Relaxed point defects in HoB4 (P4/mbm)

Each is one defect in a periodic cell, named by the atoms that it adds and removes. Nearby atoms may have rearranged, and its site needn't be the most stable one. Unless it was free, the lattice is the bulk crystal's, which may come from another functional.

One interstitial H atom (B32HHo8), relaxed in r2SCAN with the lattice free:
41
Lattice="-0.0109 0.0109 8.009 7.052 0.0269 20.0129 0.027 7.052 -20.0129" pbc="T T T"
B 0.057 7.057 -15.205
B 0.346 5.817 -14.016
B 0.345 5.823 -10.007
Ho 2.302 5.782 -8.01
B 0.677 4.15 -6.014
B 4.222 6.452 -5.917
H 4.281 6.394 -4.536
Ho 2.294 5.78 -3.983
B 2.351 3.813 -2.011
B 0.674 4.157 -2.008
B 3.866 4.79 -1.995
B 5.884 6.808 -1.995
B 4.209 6.465 -1.918
Ho 1.348 2.248 -0.014
B 0.045 0.007 0.8
B 3.589 3.551 0.8
B 2.339 3.812 1.991
B 3.856 4.773 1.973
B 5.902 6.818 1.973
B 0.043 0.007 3.181
B 3.589 3.552 3.181
Ho 1.349 2.247 4.013
Ho 5.847 4.828 4.002
B 3.59 3.566 4.808
B 1.285 0.285 5.991
B 3.311 2.31 5.991
B 4.831 3.277 5.997
B 0.044 0.011 7.186
B 3.585 3.551 7.186
Ho 5.84 4.834 7.982
B 1.284 0.291 10.004
B 2.961 0.634 9.994
B 3.304 2.312 10.004
B 4.824 3.277 10.006
Ho 4.865 1.32 12.003
B 2.934 0.662 13.93
B 6.497 2.945 13.999
Ho 4.868 1.328 16.03
B 6.835 1.272 18.002
B 6.49 2.949 18.005
B 6.836 1.284 22.004
